Relaxed structures from a DFT study of these cases:
- the reaction MoCl5 → MoCl4* + Cl* on bare Mo(110)
- MoCl5 adsorbed on bare Mo(110)

They can include metastable forms and reference structures, such as a clean host or a free molecule. Learned potentials proposed many of the starting structures, and made any amorphous part.

A slab (Cl5Mo65, net moment 0.8 μB), relaxed in r2SCAN+rVV10 with the first 32 atoms held:
70
Lattice="10.8912 0 0 -3.6304 10.2683 0 0 0 25" pbc="T T F"
Mo 0.908 1.284 6
Mo 3.63 1.284 6
Mo 6.353 1.284 6
Mo 9.076 1.284 6
Mo 0 3.851 6
Mo 2.723 3.851 6
Mo 5.446 3.851 6
Mo 8.168 3.851 6
Mo -0.908 6.418 6
Mo 1.815 6.418 6
Mo 4.538 6.418 6
Mo 7.261 6.418 6
Mo -1.815 8.985 6
Mo 0.908 8.985 6
Mo 3.63 8.985 6
Mo 6.353 8.985 6
Mo 0 0 8.223
Mo 2.723 0 8.223
Mo 5.446 0 8.223
Mo 8.168 0 8.223
Mo -0.908 2.567 8.223
Mo 1.815 2.567 8.223
Mo 4.538 2.567 8.223
Mo 7.261 2.567 8.223
Mo -1.815 5.134 8.223
Mo 0.908 5.134 8.223
Mo 3.63 5.134 8.223
Mo 6.353 5.134 8.223
Mo -2.723 7.701 8.223
Mo 0 7.701 8.223
Mo 2.723 7.701 8.223
Mo 5.446 7.701 8.223
Mo 3.622 1.261 10.438
Mo 9.088 1.274 10.417
Mo 0.012 3.881 10.431
Mo 7.279 6.433 10.438
Mo 3.606 8.963 10.431
Mo 0.893 1.289 10.454
Mo 6.342 1.274 10.47
Mo 2.734 3.838 10.456
Mo 5.452 3.846 10.452
Mo 8.173 3.864 10.47
Mo -0.915 6.43 10.461
Mo 1.821 6.414 10.478
Mo 4.554 6.411 10.458
Mo -1.838 9.001 10.467
Mo 0.894 8.987 10.461
Mo 6.342 8.996 10.454
Mo 2.725 0.01 12.577
Mo 5.422 0.022 12.645
Mo 7.324 2.521 12.624
Mo -0.866 2.592 12.597
Mo 1.866 2.561 12.566
Mo 4.529 2.571 12.615
Mo 0.923 5.131 12.56
Mo 6.347 5.141 12.616
Mo 9.047 5.148 12.646
Mo 3.582 5.168 12.597
Mo -0.026 7.719 12.577
Mo 2.732 7.688 12.56
Mo 5.469 7.654 12.567
Mo 8.159 7.695 12.577
Mo 4.529 10.219 12.597
Mo 10.839 0.037 12.756
Cl 5.896 3.532 14.485
Mo 8.768 1.498 14.745
Cl -1.001 3.829 14.774
Cl 3.314 9.93 14.774
Cl 10.731 0.118 15.197
Cl 7.905 2.111 16.815

A slab (Cl5Mo65), relaxed in r2SCAN+rVV10 with the first 32 atoms held:
70
Lattice="10.8912 0 0 -3.6304 10.2683 0 0 0 25" pbc="T T F"
Mo 0.908 1.284 6
Mo 3.63 1.284 6
Mo 6.353 1.284 6
Mo 9.076 1.284 6
Mo 0 3.851 6
Mo 2.723 3.851 6
Mo 5.446 3.851 6
Mo 8.168 3.851 6
Mo -0.908 6.418 6
Mo 1.815 6.418 6
Mo 4.538 6.418 6
Mo 7.261 6.418 6
Mo -1.815 8.985 6
Mo 0.908 8.985 6
Mo 3.63 8.985 6
Mo 6.353 8.985 6
Mo 0 0 8.223
Mo 2.723 0 8.223
Mo 5.446 0 8.223
Mo 8.168 0 8.223
Mo -0.908 2.567 8.223
Mo 1.815 2.567 8.223
Mo 4.538 2.567 8.223
Mo 7.261 2.567 8.223
Mo -1.815 5.134 8.223
Mo 0.908 5.134 8.223
Mo 3.63 5.134 8.223
Mo 6.353 5.134 8.223
Mo -2.723 7.701 8.223
Mo 0 7.701 8.223
Mo 2.723 7.701 8.223
Mo 5.446 7.701 8.223
Mo 0.906 1.278 10.44
Mo 3.615 1.261 10.428
Mo 6.339 1.27 10.436
Mo 8.177 3.868 10.436
Mo -0.894 6.435 10.411
Mo 7.277 6.44 10.428
Mo 0.896 8.966 10.411
Mo 6.358 8.988 10.44
Mo 9.072 1.287 10.472
Mo 0.011 3.845 10.468
Mo 2.732 3.837 10.5
Mo 5.444 3.852 10.483
Mo 1.84 6.4 10.494
Mo 4.554 6.414 10.5
Mo -1.822 8.99 10.452
Mo 3.639 8.976 10.468
Mo 2.709 0.023 12.548
Mo 8.142 7.706 12.548
Mo -0.864 2.501 12.552
Mo 4.513 2.518 12.628
Mo -1.779 5.127 12.595
Mo 0.787 5.194 12.606
Mo 6.392 5.175 12.628
Mo 0.012 7.693 12.574
Mo 2.626 7.795 12.605
Mo 1.834 10.237 12.595
Mo 4.615 10.249 12.552
Mo -3.623 10.263 12.599
Mo 1.856 2.554 12.656
Mo 7.243 2.579 12.692
Mo 5.472 7.668 12.656
Mo 3.733 5.061 12.897
Mo 5.398 3.884 14.586
Cl 1.884 4.238 14.565
Cl 3.893 7.082 14.564
Cl 5.9 1.408 14.672
Cl 7.9 4.234 14.672
Cl 4.654 4.429 16.702

A slab (Cl5Mo65, net moment 0.6 μB), relaxed in r2SCAN+rVV10 with the first 32 atoms held:
70
Lattice="10.8912 0 0 -3.6304 10.2683 0 0 0 25" pbc="T T F"
Mo 0.908 1.284 6
Mo 3.63 1.284 6
Mo 6.353 1.284 6
Mo 9.076 1.284 6
Mo 0 3.851 6
Mo 2.723 3.851 6
Mo 5.446 3.851 6
Mo 8.168 3.851 6
Mo -0.908 6.418 6
Mo 1.815 6.418 6
Mo 4.538 6.418 6
Mo 7.261 6.418 6
Mo -1.815 8.985 6
Mo 0.908 8.985 6
Mo 3.63 8.985 6
Mo 6.353 8.985 6
Mo 0 0 8.223
Mo 2.723 0 8.223
Mo 5.446 0 8.223
Mo 8.168 0 8.223
Mo -0.908 2.567 8.223
Mo 1.815 2.567 8.223
Mo 4.538 2.567 8.223
Mo 7.261 2.567 8.223
Mo -1.815 5.134 8.223
Mo 0.908 5.134 8.223
Mo 3.63 5.134 8.223
Mo 6.353 5.134 8.223
Mo -2.723 7.701 8.223
Mo 0 7.701 8.223
Mo 2.723 7.701 8.223
Mo 5.446 7.701 8.223
Mo 6.365 1.295 10.441
Mo 9.084 1.281 10.448
Mo 2.728 3.843 10.45
Mo -0.915 6.419 10.447
Mo 1.804 6.406 10.441
Mo 0.912 1.275 10.453
Mo 3.619 1.29 10.455
Mo -0.002 3.844 10.461
Mo 5.44 3.857 10.451
Mo 8.17 3.856 10.461
Mo 4.549 6.412 10.456
Mo 7.256 6.426 10.454
Mo -1.808 8.973 10.465
Mo 0.905 8.978 10.454
Mo 3.634 8.992 10.454
Mo 6.346 8.996 10.464
Mo 0 0.005 12.586
Mo 5.456 0.022 12.565
Mo 2.687 0.055 12.617
Mo -0.89 2.564 12.574
Mo 1.78 2.592 12.59
Mo 4.496 2.617 12.626
Mo 7.265 2.577 12.56
Mo 0.902 5.124 12.557
Mo 3.671 5.085 12.629
Mo 6.389 5.108 12.59
Mo 9.058 5.138 12.574
Mo 5.481 7.646 12.618
Mo 2.71 7.677 12.571
Mo 8.166 7.696 12.586
Mo 8.18 0.02 12.701
Mo -0.009 7.678 12.705
Cl 4.264 0.714 14.674
Cl 3.9 6.969 14.667
Mo 2.252 8.977 14.751
Cl 7.833 0.214 15.075
Cl 0.297 7.495 15.087
Cl 2.281 8.965 17.139

A slab (Cl5Mo65), relaxed in r2SCAN+rVV10 with the first 32 atoms held:
70
Lattice="10.8912 0 0 -3.6304 10.2683 0 0 0 25" pbc="T T F"
Mo 0.908 1.284 6
Mo 3.63 1.284 6
Mo 6.353 1.284 6
Mo 9.076 1.284 6
Mo 0 3.851 6
Mo 2.723 3.851 6
Mo 5.446 3.851 6
Mo 8.168 3.851 6
Mo -0.908 6.418 6
Mo 1.815 6.418 6
Mo 4.538 6.418 6
Mo 7.261 6.418 6
Mo -1.815 8.985 6
Mo 0.908 8.985 6
Mo 3.63 8.985 6
Mo 6.353 8.985 6
Mo 0 0 8.223
Mo 2.723 0 8.223
Mo 5.446 0 8.223
Mo 8.168 0 8.223
Mo -0.908 2.567 8.223
Mo 1.815 2.567 8.223
Mo 4.538 2.567 8.223
Mo 7.261 2.567 8.223
Mo -1.815 5.134 8.223
Mo 0.908 5.134 8.223
Mo 3.63 5.134 8.223
Mo 6.353 5.134 8.223
Mo -2.723 7.701 8.223
Mo 0 7.701 8.223
Mo 2.723 7.701 8.223
Mo 5.446 7.701 8.223
Mo 3.609 1.287 10.44
Mo 6.332 1.271 10.431
Mo 9.049 1.274 10.437
Mo -0.898 6.441 10.439
Mo -1.8 8.994 10.433
Mo 0.906 8.999 10.442
Mo 3.632 8.98 10.443
Mo 0.898 1.29 10.459
Mo 2.727 3.843 10.45
Mo 5.453 3.832 10.452
Mo 8.156 3.841 10.46
Mo -0.002 3.865 10.461
Mo 1.814 6.422 10.461
Mo 4.56 6.404 10.473
Mo 7.277 6.42 10.478
Mo 6.363 8.978 10.468
Mo 1.81 10.239 12.534
Mo 7.258 2.483 12.615
Mo 1.866 2.557 12.608
Mo 4.49 2.6 12.61
Mo 0.995 5.118 12.591
Mo 3.605 5.182 12.563
Mo -0.079 7.719 12.598
Mo 2.752 7.706 12.577
Mo 8.145 7.699 12.621
Mo 5.347 7.758 12.628
Mo -0.913 10.248 12.573
Mo 4.55 10.249 12.603
Mo -3.617 10.265 12.551
Mo -0.896 2.558 12.698
Mo -1.782 5.095 12.707
Mo 6.467 5.11 12.772
Cl -0.222 6.117 14.516
Cl 5.884 3.402 14.641
Mo 8.393 3.468 14.599
Cl 6.637 6.972 14.554
Cl -0.277 2.586 15.097
Cl 8.248 4.505 16.705

A slab (Cl5Mo65, net moment 0.8 μB), relaxed in r2SCAN+rVV10 with the first 32 atoms held:
70
Lattice="10.8912 0 0 -3.6304 10.2683 0 0 0 25" pbc="T T F"
Mo 0.908 1.284 6
Mo 3.63 1.284 6
Mo 6.353 1.284 6
Mo 9.076 1.284 6
Mo 0 3.851 6
Mo 2.723 3.851 6
Mo 5.446 3.851 6
Mo 8.168 3.851 6
Mo -0.908 6.418 6
Mo 1.815 6.418 6
Mo 4.538 6.418 6
Mo 7.261 6.418 6
Mo -1.815 8.985 6
Mo 0.908 8.985 6
Mo 3.63 8.985 6
Mo 6.353 8.985 6
Mo 0 0 8.223
Mo 2.723 0 8.223
Mo 5.446 0 8.223
Mo 8.168 0 8.223
Mo -0.908 2.567 8.223
Mo 1.815 2.567 8.223
Mo 4.538 2.567 8.223
Mo 7.261 2.567 8.223
Mo -1.815 5.134 8.223
Mo 0.908 5.134 8.223
Mo 3.63 5.134 8.223
Mo 6.353 5.134 8.223
Mo -2.723 7.701 8.223
Mo 0 7.701 8.223
Mo 2.723 7.701 8.223
Mo 5.446 7.701 8.223
Mo 3.607 1.262 10.432
Mo -0.008 3.828 10.438
Mo 5.458 3.841 10.417
Mo 7.274 6.447 10.432
Mo 3.648 9 10.438
Mo 0.893 1.286 10.461
Mo 6.343 1.295 10.454
Mo 9.052 1.301 10.469
Mo 2.712 3.841 10.47
Mo 8.155 3.856 10.454
Mo -0.896 6.406 10.457
Mo 1.821 6.413 10.452
Mo 4.543 6.431 10.47
Mo -1.809 8.98 10.478
Mo 0.923 8.978 10.457
Mo 6.346 8.997 10.461
Mo 10.865 0.018 12.578
Mo 4.527 2.518 12.599
Mo -0.904 2.577 12.579
Mo 1.793 2.588 12.646
Mo -1.762 5.127 12.567
Mo 0.898 5.138 12.617
Mo 3.694 5.089 12.624
Mo 6.394 5.159 12.597
Mo -2.707 7.697 12.561
Mo -0.047 7.735 12.597
Mo 2.716 7.709 12.617
Mo 5.417 7.716 12.645
Mo 1.838 10.222 12.567
Mo -0.899 10.255 12.559
Mo 4.53 10.262 12.578
Mo 7.209 2.603 12.757
Cl 2.267 6.097 14.486
Mo 5.142 4.068 14.747
Cl 3.319 2.241 14.78
Cl 6.269 6.402 14.771
Cl 7.101 2.683 15.198
Cl 4.283 4.688 16.817

A slab (Cl5Mo65, net moment 0.8 μB), relaxed in r2SCAN+rVV10 with the first 32 atoms held:
70
Lattice="10.8912 0 0 -3.6304 10.2683 0 0 0 25" pbc="T T F"
Mo 0.908 1.284 6
Mo 3.63 1.284 6
Mo 6.353 1.284 6
Mo 9.076 1.284 6
Mo 0 3.851 6
Mo 2.723 3.851 6
Mo 5.446 3.851 6
Mo 8.168 3.851 6
Mo -0.908 6.418 6
Mo 1.815 6.418 6
Mo 4.538 6.418 6
Mo 7.261 6.418 6
Mo -1.815 8.985 6
Mo 0.908 8.985 6
Mo 3.63 8.985 6
Mo 6.353 8.985 6
Mo 0 0 8.223
Mo 2.723 0 8.223
Mo 5.446 0 8.223
Mo 8.168 0 8.223
Mo -0.908 2.567 8.223
Mo 1.815 2.567 8.223
Mo 4.538 2.567 8.223
Mo 7.261 2.567 8.223
Mo -1.815 5.134 8.223
Mo 0.908 5.134 8.223
Mo 3.63 5.134 8.223
Mo 6.353 5.134 8.223
Mo -2.723 7.701 8.223
Mo 0 7.701 8.223
Mo 2.723 7.701 8.223
Mo 5.446 7.701 8.223
Mo 0.899 1.261 10.438
Mo 6.366 1.275 10.418
Mo 8.181 3.88 10.432
Mo 4.556 6.433 10.438
Mo 0.884 8.963 10.431
Mo 3.619 1.274 10.47
Mo 9.062 1.29 10.454
Mo 0.012 3.839 10.457
Mo 2.729 3.846 10.453
Mo 5.451 3.865 10.47
Mo -0.902 6.414 10.479
Mo 1.83 6.41 10.457
Mo 7.254 6.43 10.461
Mo -1.829 8.988 10.461
Mo 3.62 8.996 10.454
Mo 6.33 9.001 10.468
Mo 0.003 0.01 12.578
Mo 2.699 0.022 12.645
Mo 4.602 2.522 12.625
Mo -0.855 2.562 12.566
Mo 1.805 2.572 12.616
Mo 7.304 2.592 12.597
Mo -1.8 5.131 12.56
Mo 3.622 5.141 12.616
Mo 6.324 5.148 12.646
Mo 0.86 5.168 12.598
Mo 0.01 7.689 12.56
Mo 2.746 7.653 12.567
Mo 5.437 7.695 12.578
Mo 8.142 7.719 12.577
Mo 1.806 10.22 12.597
Mo 8.115 0.038 12.758
Cl 3.178 3.527 14.486
Mo 6.043 1.501 14.744
Cl 7.164 3.829 14.775
Cl 0.591 9.932 14.774
Cl 8.004 0.117 15.198
Cl 5.192 2.102 16.823

A slab (Cl5Mo65), relaxed in r2SCAN+rVV10 with the first 32 atoms held:
70
Lattice="10.8912 0 0 -3.6304 10.2683 0 0 0 25" pbc="T T F"
Mo 0.908 1.284 6
Mo 3.63 1.284 6
Mo 6.353 1.284 6
Mo 9.076 1.284 6
Mo 0 3.851 6
Mo 2.723 3.851 6
Mo 5.446 3.851 6
Mo 8.168 3.851 6
Mo -0.908 6.418 6
Mo 1.815 6.418 6
Mo 4.538 6.418 6
Mo 7.261 6.418 6
Mo -1.815 8.985 6
Mo 0.908 8.985 6
Mo 3.63 8.985 6
Mo 6.353 8.985 6
Mo 0 0 8.223
Mo 2.723 0 8.223
Mo 5.446 0 8.223
Mo 8.168 0 8.223
Mo -0.908 2.567 8.223
Mo 1.815 2.567 8.223
Mo 4.538 2.567 8.223
Mo 7.261 2.567 8.223
Mo -1.815 5.134 8.223
Mo 0.908 5.134 8.223
Mo 3.63 5.134 8.223
Mo 6.353 5.134 8.223
Mo -2.723 7.701 8.223
Mo 0 7.701 8.223
Mo 2.723 7.701 8.223
Mo 5.446 7.701 8.223
Mo 9.06 1.26 10.429
Mo 0.011 3.852 10.449
Mo 2.737 3.878 10.437
Mo 5.446 3.857 10.446
Mo 1.825 6.438 10.42
Mo 7.255 6.41 10.43
Mo 3.622 8.978 10.429
Mo 6.331 8.957 10.425
Mo 0.929 1.283 10.452
Mo 3.623 1.301 10.503
Mo 6.35 1.284 10.472
Mo 8.166 3.85 10.456
Mo -0.911 6.426 10.464
Mo 4.544 6.413 10.461
Mo -1.825 8.991 10.489
Mo 0.885 9.005 10.494
Mo 5.464 7.679 12.532
Mo -0.895 2.599 12.613
Mo 7.286 2.59 12.56
Mo 3.637 5.093 12.562
Mo 6.354 5.125 12.591
Mo 0.895 5.166 12.599
Mo 8.995 5.168 12.555
Mo 0.082 7.623 12.609
Mo -2.717 7.706 12.628
Mo 2.707 7.718 12.578
Mo 1.942 10.205 12.618
Mo 7.19 10.23 12.571
Mo 8.134 0.046 12.659
Mo 1.827 2.6 12.662
Mo 4.497 2.585 12.654
Mo 2.617 0.112 12.907
Cl 4.464 0.901 14.567
Mo 0.851 1.198 14.56
Cl 0.374 3.638 14.628
Cl -1.21 8.361 14.568
Cl 5.873 10.098 14.802
Cl 1.55 0.768 16.724

A slab (Cl5Mo65), relaxed in r2SCAN+rVV10 with the first 32 atoms held:
70
Lattice="10.8912 0 0 -3.6304 10.2683 0 0 0 25" pbc="T T F"
Mo 0.908 1.284 6
Mo 3.63 1.284 6
Mo 6.353 1.284 6
Mo 9.076 1.284 6
Mo 0 3.851 6
Mo 2.723 3.851 6
Mo 5.446 3.851 6
Mo 8.168 3.851 6
Mo -0.908 6.418 6
Mo 1.815 6.418 6
Mo 4.538 6.418 6
Mo 7.261 6.418 6
Mo -1.815 8.985 6
Mo 0.908 8.985 6
Mo 3.63 8.985 6
Mo 6.353 8.985 6
Mo 0 0 8.223
Mo 2.723 0 8.223
Mo 5.446 0 8.223
Mo 8.168 0 8.223
Mo -0.908 2.567 8.223
Mo 1.815 2.567 8.223
Mo 4.538 2.567 8.223
Mo 7.261 2.567 8.223
Mo -1.815 5.134 8.223
Mo 0.908 5.134 8.223
Mo 3.63 5.134 8.223
Mo 6.353 5.134 8.223
Mo -2.723 7.701 8.223
Mo 0 7.701 8.223
Mo 2.723 7.701 8.223
Mo 5.446 7.701 8.223
Mo 0.908 1.277 10.446
Mo 3.617 1.256 10.436
Mo 6.342 1.282 10.45
Mo 8.185 3.873 10.429
Mo -0.899 6.425 10.428
Mo 7.284 6.445 10.425
Mo 0.898 8.964 10.42
Mo 6.359 8.992 10.43
Mo 9.078 1.284 10.456
Mo 2.73 3.833 10.504
Mo 0.004 3.85 10.472
Mo 5.425 3.852 10.453
Mo 1.838 6.397 10.494
Mo 4.548 6.411 10.489
Mo -1.822 8.989 10.461
Mo 3.634 8.976 10.464
Mo 8.15 7.723 12.531
Mo 0 0.009 12.592
Mo 2.718 0.042 12.562
Mo 7.247 2.535 12.613
Mo 9.958 2.542 12.559
Mo 0.779 5.197 12.617
Mo 6.423 5.173 12.572
Mo 0.015 7.683 12.578
Mo 5.443 7.695 12.63
Mo 2.64 7.78 12.609
Mo 1.827 10.237 12.598
Mo 4.619 10.233 12.554
Mo 1.859 2.549 12.654
Mo 4.527 2.536 12.662
Mo -1.783 5.088 12.659
Mo 3.735 5.023 12.907
Cl 5.984 1.501 14.627
Mo 5.501 3.939 14.563
Cl 1.888 4.233 14.566
Cl 3.932 7.042 14.567
Cl 7.743 5.272 14.807
Cl 4.783 4.365 16.72

A slab (Cl5Mo65), relaxed in r2SCAN+rVV10 with the first 32 atoms held:
70
Lattice="10.8912 0 0 -3.6304 10.2683 0 0 0 25" pbc="T T F"
Mo 0.908 1.284 6
Mo 3.63 1.284 6
Mo 6.353 1.284 6
Mo 9.076 1.284 6
Mo 0 3.851 6
Mo 2.723 3.851 6
Mo 5.446 3.851 6
Mo 8.168 3.851 6
Mo -0.908 6.418 6
Mo 1.815 6.418 6
Mo 4.538 6.418 6
Mo 7.261 6.418 6
Mo -1.815 8.985 6
Mo 0.908 8.985 6
Mo 3.63 8.985 6
Mo 6.353 8.985 6
Mo 0 0 8.223
Mo 2.723 0 8.223
Mo 5.446 0 8.223
Mo 8.168 0 8.223
Mo -0.908 2.567 8.223
Mo 1.815 2.567 8.223
Mo 4.538 2.567 8.223
Mo 7.261 2.567 8.223
Mo -1.815 5.134 8.223
Mo 0.908 5.134 8.223
Mo 3.63 5.134 8.223
Mo 6.353 5.134 8.223
Mo -2.723 7.701 8.223
Mo 0 7.701 8.223
Mo 2.723 7.701 8.223
Mo 5.446 7.701 8.223
Mo 0.902 1.293 10.444
Mo 6.357 1.27 10.442
Mo 2.716 3.842 10.435
Mo 5.431 3.822 10.437
Mo 8.151 3.833 10.441
Mo -1.801 9.013 10.44
Mo 0.92 8.996 10.411
Mo 3.63 1.288 10.465
Mo 9.076 1.276 10.463
Mo -0.004 3.853 10.45
Mo -0.922 6.434 10.451
Mo 1.819 6.418 10.464
Mo 4.549 6.41 10.487
Mo 7.262 6.429 10.457
Mo 3.647 8.97 10.471
Mo 6.381 8.982 10.477
Mo 2.749 0.025 12.535
Mo 4.526 2.587 12.547
Mo 8.139 0.011 12.567
Mo -0.887 2.558 12.57
Mo 1.8 2.569 12.591
Mo 0.943 5.075 12.551
Mo 3.644 5.113 12.64
Mo 6.343 5.075 12.638
Mo -1.808 5.164 12.597
Mo 0.038 7.705 12.605
Mo -2.69 7.769 12.647
Mo 2.609 7.762 12.607
Mo 1.841 10.262 12.583
Mo 10.837 0.006 12.657
Mo 7.31 2.576 12.662
Mo 5.507 7.58 12.755
Cl 3.744 6.83 14.538
Mo 7.218 6.418 14.644
Cl -1.182 6.556 14.651
Cl 6.877 3.871 14.845
Cl 7.494 8.997 14.855
Cl 6.249 6.503 16.755
